Relaxed structures from a DFT study of the aqueous cleavage of the Si-N bond of Si(CH3)2(NH2)-NHSiH3 (a cluster model of SiCN) by acid hydrolysis with H3O⁺; 3 further explicit waters

They can include metastable forms and fragments. Learned potentials proposed many of the starting structures.

The reactants' complex (2 C, 21 H, 2 N, 4 O and 2 Si atoms, charge +1, singlet), relaxed in B3LYP-D4 in a continuum of water:
31
pbc="F F F"
C -2.383 -1.389 -0.444
Si -0.595 -1.087 -0.806
C 0.203 -2.27 -1.981
N 0.241 -1.381 0.823
N -0.248 0.534 -1.223
Si 0.857 1.18 -2.388
O 2.771 -0.101 0.815
O -1.331 0.08 2.78
O 1.788 2.448 0.982
O -0.948 2.268 1.145
H -2.975 -1.32 -1.37
H -2.532 -2.391 -0.01
H -2.767 -0.642 0.268
H 1.289 -2.094 -2.051
H -0.23 -2.167 -2.988
H 0.045 -3.307 -1.644
H 0.299 -2.376 1.071
H -0.269 -0.909 1.597
H -0.642 1.237 -0.586
H 2.283 0.91 -2.06
H 0.603 0.59 -3.727
H 0.654 2.647 -2.446
H 1.216 -0.995 0.826
H 2.449 0.834 0.875
H 3.166 -0.168 -0.068
H -1.015 0.168 3.693
H -1.161 1.55 1.787
H 2.116 2.933 1.754
H 0.805 2.431 1.083
H -2.239 -0.254 2.858
H -1.451 3.042 1.438

The products' complex (2 C, 21 H, 2 N, 4 O and 2 Si atoms, charge +1, singlet), relaxed in B3LYP-D4 in a continuum of water:
31
pbc="F F F"
C 0.349 -0.368 -3.023
Si 0.42 -0.558 -1.192
C 1.559 -1.855 -0.539
N -1.267 -1.103 -0.674
N 0.749 0.959 2.194
Si 2.357 0.74 2.842
O 0.613 0.908 -0.486
O -3.113 0.967 -1.314
O -1.18 -1.409 2.184
O -1.141 2.88 -1.289
H 1.328 -0.042 -3.411
H -0.406 0.381 -3.31
H 0.091 -1.326 -3.503
H 1.32 -2.837 -0.98
H 1.476 -1.936 0.556
H 2.604 -1.61 -0.79
H -1.318 -1.248 0.358
H -1.548 -1.99 -1.11
H 0.094 0.187 2.378
H 3.188 1.881 2.389
H 2.406 0.679 4.328
H 2.888 -0.53 2.297
H -1.237 3.54 -0.586
H -0.447 2.257 -0.968
H 0.705 0.959 0.531
H 0.288 1.831 2.467
H -1.997 -0.393 -0.926
H -3.472 0.906 -2.212
H -0.807 -2.258 2.469
H -2.479 1.727 -1.341
H -2.022 -1.338 2.662

An intermediate (2 C, 21 H, 2 N, 4 O and 2 Si atoms, charge +1, singlet), relaxed in B3LYP-D4 in a continuum of water:
31
pbc="F F F"
C -0.019 -1.883 -0.377
Si -0.448 -0.163 -1.002
C -1.551 0.031 -2.514
N 1.164 -0.527 -2.481
N 0.568 1.188 -0.475
Si -0.096 2.563 0.363
O -1.507 -0.46 2.716
O 2.288 0.002 1.434
O -1.663 0.231 0.24
O 0.793 -1.202 3.092
H 1.056 -1.979 -0.156
H -0.259 -2.631 -1.153
H -0.581 -2.147 0.53
H -1.238 0.911 -3.099
H -1.468 -0.847 -3.176
H -2.613 0.16 -2.255
H 1.269 0.23 -3.161
H 0.968 -1.375 -3.019
H 1.346 1.441 -1.085
H -0.332 2.297 1.802
H 0.932 3.636 0.271
H -1.348 3.1 -0.231
H 0.841 -2.154 2.897
H -1.601 -0.166 1.744
H 1.418 -0.714 2.419
H 2.782 0.723 1.855
H 1.693 0.439 0.761
H -2.538 0.499 -0.071
H -1.687 0.326 3.256
H 2.08 -0.665 -2.046
H -0.248 -0.865 2.922

An intermediate (2 C, 21 H, 2 N, 4 O and 2 Si atoms, charge +1, singlet), relaxed in B3LYP-D4 in a continuum of water:
31
pbc="F F F"
C 0.528 -2.603 0.868
Si -0.128 -1.156 -0.12
C -1.405 -1.446 -1.454
N 1.409 -1.323 -1.424
N -1.635 -0.771 1.254
Si -1.121 -0.001 2.795
O 2.482 1.628 -0.859
O -1.219 2.58 -0.327
O 0.978 3.858 -1.383
O 0.353 0.405 0.242
H 1.472 -2.323 1.364
H -0.166 -2.968 1.639
H 0.752 -3.443 0.19
H -1.831 -0.48 -1.773
H -0.991 -1.943 -2.344
H -2.236 -2.063 -1.075
H 2.328 -1.215 -0.982
H 1.409 -2.24 -1.88
H -2.132 -1.652 1.426
H -1.126 1.46 2.6
H 0.217 -0.51 3.153
H -2.096 -0.379 3.845
H -2.324 -0.169 0.786
H 1.366 -0.624 -2.174
H 2.031 2.482 -1.08
H -1.515 2.97 0.509
H 0.128 3.482 -1.041
H 3.176 1.863 -0.223
H 0.822 4.028 -2.324
H -0.715 1.771 -0.065
H 1.188 0.781 -0.143

An intermediate (2 C, 21 H, 2 N, 4 O and 2 Si atoms, charge +1, singlet), relaxed in B3LYP-D4 in a continuum of water:
31
pbc="F F F"
C -1.581 -1.076 -0.45
Si 0.073 -0.227 -0.672
C 1.134 -0.701 -2.137
N 0.593 1.01 0.457
N -0.811 1.299 -1.806
Si -1.988 2.431 -1.051
O 0.888 -1.569 0.48
O -1.149 0.917 2.67
O 3.528 -1.365 0.745
O -0.215 -1.646 2.875
H -2.3 -0.832 -1.246
H -1.441 -2.167 -0.442
H -2.036 -0.793 0.512
H 0.494 -0.963 -2.996
H 1.786 -1.56 -1.924
H 1.767 0.147 -2.444
H -0.048 1.835 -2.239
H 0.734 1.958 0.112
H -1.255 0.809 -2.592
H -2.896 1.645 -0.196
H -2.745 3.119 -2.121
H -1.203 3.402 -0.264
H -0.957 -2.268 2.918
H 0.486 -1.647 1.402
H 1.881 -1.518 0.586
H -0.819 1.525 3.348
H 1.392 0.768 1.043
H -0.566 1.068 1.876
H 3.875 -0.683 0.147
H 4.002 -2.174 0.496
H -0.624 -0.744 2.916
